Relaxed structures from a DFT study of atomic F adsorbed on bare NiAl(110)

They can include metastable forms and reference structures, such as a clean host or a free molecule. Learned potentials proposed many of the starting structures, and made any amorphous part.

A slab (Al32FNi32), relaxed in r2SCAN+rVV10 with the first 32 atoms held:
65
Lattice="11.4299 0 0 -5.7149 8.0822 0 0 0 23" pbc="T T F"
Al 1.429 0 5
Al 4.286 0 5
Al 7.144 0 5
Al 10.001 0 5
Ni 0 2.021 5
Ni 2.857 2.021 5
Ni 5.715 2.021 5
Ni 8.572 2.021 5
Al -1.429 4.041 5
Al 1.429 4.041 5
Al 4.286 4.041 5
Al 7.144 4.041 5
Ni -2.857 6.062 5
Ni 0 6.062 5
Ni 2.857 6.062 5
Ni 5.715 6.062 5
Ni 0 0 7.021
Ni 2.857 0 7.021
Ni 5.715 0 7.021
Ni 8.572 0 7.021
Al -1.429 2.021 7.021
Al 1.429 2.021 7.021
Al 4.286 2.021 7.021
Al 7.144 2.021 7.021
Ni -2.857 4.041 7.021
Ni 0 4.041 7.021
Ni 2.857 4.041 7.021
Ni 5.715 4.041 7.021
Al -4.286 6.062 7.021
Al -1.429 6.062 7.021
Al 1.429 6.062 7.021
Al 4.286 6.062 7.021
Al 4.288 0.004 9.035
Ni 0.004 2.025 9.003
Ni 2.853 2.016 9.003
Ni 5.721 2.016 9.005
Ni 8.567 2.025 9.005
Al -1.43 4.038 9.035
Al 1.423 4.046 9.025
Al 7.15 4.045 9.024
Ni -2.853 6.062 9.005
Ni -0.005 6.062 9.005
Al -4.28 8.078 9.025
Al 1.423 8.078 9.024
Al 10 0.004 9.052
Al 4.287 4.037 9.052
Ni 2.88 6.062 9.073
Ni 5.693 6.061 9.073
Ni 0.039 0.008 10.915
Ni 2.863 0.008 10.934
Ni 5.711 0.007 10.934
Ni 8.53 0.005 10.916
Ni -2.853 4.035 10.934
Ni -0.005 4.033 10.934
Ni 2.818 4.033 10.915
Ni 5.757 4.036 10.915
Al 1.429 2.02 11.145
Al 4.29 2.035 11.134
Al 9.997 2.006 11.134
Al -4.253 6.062 11.133
Al -1.429 6.062 11.135
Al 1.395 6.062 11.133
Al 7.144 2.021 11.152
Al 4.286 6.062 11.389
F 4.282 6.058 13.069

A slab (Al32FNi32), relaxed in rev-vdW-DF2 with the first 32 atoms held:
65
Lattice="11.5225 0 0 -5.7612 8.1476 0 0 0 23.1863" pbc="T T F"
Al 1.441 0 5.04
Al 4.321 0 5.04
Al 7.202 0 5.04
Al 10.082 0 5.04
Ni 0 2.037 5.04
Ni 2.88 2.037 5.04
Ni 5.761 2.037 5.04
Ni 8.641 2.037 5.04
Al -1.441 4.074 5.04
Al 1.441 4.074 5.04
Al 4.321 4.074 5.04
Al 7.202 4.074 5.04
Ni -2.88 6.111 5.04
Ni 0 6.111 5.04
Ni 2.88 6.111 5.04
Ni 5.761 6.111 5.04
Ni 0 0 7.078
Ni 2.88 0 7.078
Ni 5.761 0 7.078
Ni 8.641 0 7.078
Al -1.441 2.037 7.078
Al 1.441 2.037 7.078
Al 4.321 2.037 7.078
Al 7.202 2.037 7.078
Ni -2.88 4.074 7.078
Ni 0 4.074 7.078
Ni 2.88 4.074 7.078
Ni 5.761 4.074 7.078
Al -4.321 6.111 7.078
Al -1.441 6.111 7.078
Al 1.441 6.111 7.078
Al 4.321 6.111 7.078
Al 1.441 0.004 9.111
Al 7.2 0.002 9.125
Ni -0.004 2.034 9.072
Ni 2.885 2.034 9.074
Ni 5.756 2.041 9.073
Ni 8.646 2.041 9.072
Al -1.447 4.079 9.101
Al 1.441 4.072 9.125
Al 4.328 4.078 9.1
Al 7.2 4.071 9.111
Ni -2.886 6.111 9.074
Ni 0.021 6.111 9.14
Ni 2.86 6.111 9.14
Ni 5.766 6.111 9.074
Al -1.447 8.144 9.1
Al 4.328 8.143 9.1
Ni 0.006 0.008 11.028
Ni 2.876 0.006 11.027
Ni 5.724 0.006 11.005
Ni 8.676 0.008 11.005
Ni -0.034 4.066 11.005
Ni 2.917 4.068 11.005
Ni 5.766 4.068 11.027
Ni 8.636 4.066 11.028
Al -1.44 2.037 11.243
Al 4.321 2.037 11.25
Al 7.198 2.023 11.236
Al 1.444 2.051 11.236
Al -4.321 6.111 11.236
Al -1.468 6.111 11.232
Al 4.349 6.111 11.232
Al 1.44 6.111 11.514
F 1.44 6.111 13.209

A slab (Al32FNi32), relaxed in vdW-DF2 with the first 32 atoms held:
65
Lattice="11.7522 0 0 -5.8761 8.3101 0 0 0 23.6486" pbc="T T F"
Al 1.469 0 5.141
Al 4.407 0 5.141
Al 7.346 0 5.141
Al 10.283 0 5.141
Ni 0 2.078 5.141
Ni 2.938 2.078 5.141
Ni 5.876 2.078 5.141
Ni 8.814 2.078 5.141
Al -1.469 4.155 5.141
Al 1.469 4.155 5.141
Al 4.407 4.155 5.141
Al 7.346 4.155 5.141
Ni -2.938 6.233 5.141
Ni 0 6.233 5.141
Ni 2.938 6.233 5.141
Ni 5.876 6.233 5.141
Ni 0 0 7.219
Ni 2.938 0 7.219
Ni 5.876 0 7.219
Ni 8.814 0 7.219
Al -1.469 2.078 7.219
Al 1.469 2.078 7.219
Al 4.407 2.078 7.219
Al 7.346 2.078 7.219
Ni -2.938 4.155 7.219
Ni 0 4.155 7.219
Ni 2.938 4.155 7.219
Ni 5.876 4.155 7.219
Al -4.407 6.233 7.219
Al -1.469 6.233 7.219
Al 1.469 6.233 7.219
Al 4.407 6.233 7.219
Ni -0.003 2.074 9.243
Ni 2.941 2.075 9.246
Ni 5.873 2.081 9.245
Ni 8.817 2.082 9.243
Ni -2.94 6.232 9.248
Ni 5.878 6.234 9.247
Al 1.47 0.002 9.306
Al -1.472 4.16 9.3
Al 1.47 4.157 9.312
Al 4.41 4.158 9.299
Al 7.344 4.154 9.306
Ni 0.013 6.233 9.279
Ni 2.925 6.233 9.28
Al -1.472 8.308 9.299
Al 1.468 8.309 9.312
Al 4.41 8.306 9.3
Ni -0.005 4.162 11.249
Ni 2.947 4.164 11.249
Ni -0.009 8.302 11.248
Ni 2.944 8.304 11.249
Ni 0.004 0.009 11.268
Ni 2.936 0.007 11.268
Ni 5.878 4.149 11.267
Ni 8.811 4.147 11.268
Al -1.469 2.078 11.469
Al 1.472 2.093 11.475
Al 4.407 2.078 11.475
Al 7.342 2.063 11.475
Al -4.407 6.233 11.47
Al -1.484 6.232 11.458
Al 4.423 6.233 11.458
Al 1.469 6.232 11.923
F 1.469 6.234 13.626

A slab (Al32FNi32), relaxed in RPBE with the first 32 atoms held:
65
Lattice="11.6665 0 0 -5.8332 8.2494 0 0 0 23.4761" pbc="T T F"
Al 1.459 0 5.104
Al 4.375 0 5.104
Al 7.292 0 5.104
Al 10.208 0 5.104
Ni 0 2.063 5.104
Ni 2.916 2.063 5.104
Ni 5.833 2.063 5.104
Ni 8.749 2.063 5.104
Al -1.459 4.125 5.104
Al 1.459 4.125 5.104
Al 4.375 4.125 5.104
Al 7.292 4.125 5.104
Ni -2.916 6.188 5.104
Ni 0 6.188 5.104
Ni 2.916 6.188 5.104
Ni 5.833 6.188 5.104
Ni 0 0 7.166
Ni 2.916 0 7.166
Ni 5.833 0 7.166
Ni 8.749 0 7.166
Al -1.459 2.063 7.166
Al 1.459 2.063 7.166
Al 4.375 2.063 7.166
Al 7.292 2.063 7.166
Ni -2.916 4.125 7.166
Ni 0 4.125 7.166
Ni 2.916 4.125 7.166
Ni 5.833 4.125 7.166
Al -4.375 6.188 7.166
Al -1.459 6.188 7.166
Al 1.459 6.188 7.166
Al 4.375 6.188 7.166
Al 1.459 0.004 9.229
Al 7.29 0.003 9.244
Ni -0.004 2.059 9.182
Ni 2.922 2.059 9.184
Ni 5.828 2.065 9.184
Ni 8.754 2.065 9.183
Al -1.466 4.13 9.218
Al 1.459 4.121 9.245
Al 4.383 4.129 9.217
Al 7.29 4.12 9.228
Ni -2.923 6.186 9.184
Ni 5.84 6.187 9.184
Al -1.466 8.245 9.217
Al 4.383 8.243 9.218
Ni 0.025 6.187 9.261
Ni 2.892 6.186 9.261
Ni 0.008 0.006 11.179
Ni 2.909 0.004 11.178
Ni 5.792 0.004 11.154
Ni 8.789 0.006 11.154
Ni -0.04 4.113 11.154
Ni 2.959 4.116 11.154
Ni 5.841 4.116 11.178
Ni 8.742 4.114 11.179
Al 7.288 2.045 11.353
Al 1.462 2.075 11.353
Al 4.375 2.06 11.367
Al 10.208 2.06 11.361
Al -1.493 6.185 11.351
Al 4.409 6.185 11.351
Al 7.291 6.185 11.357
Al 1.458 6.184 11.653
F 1.457 6.184 13.362
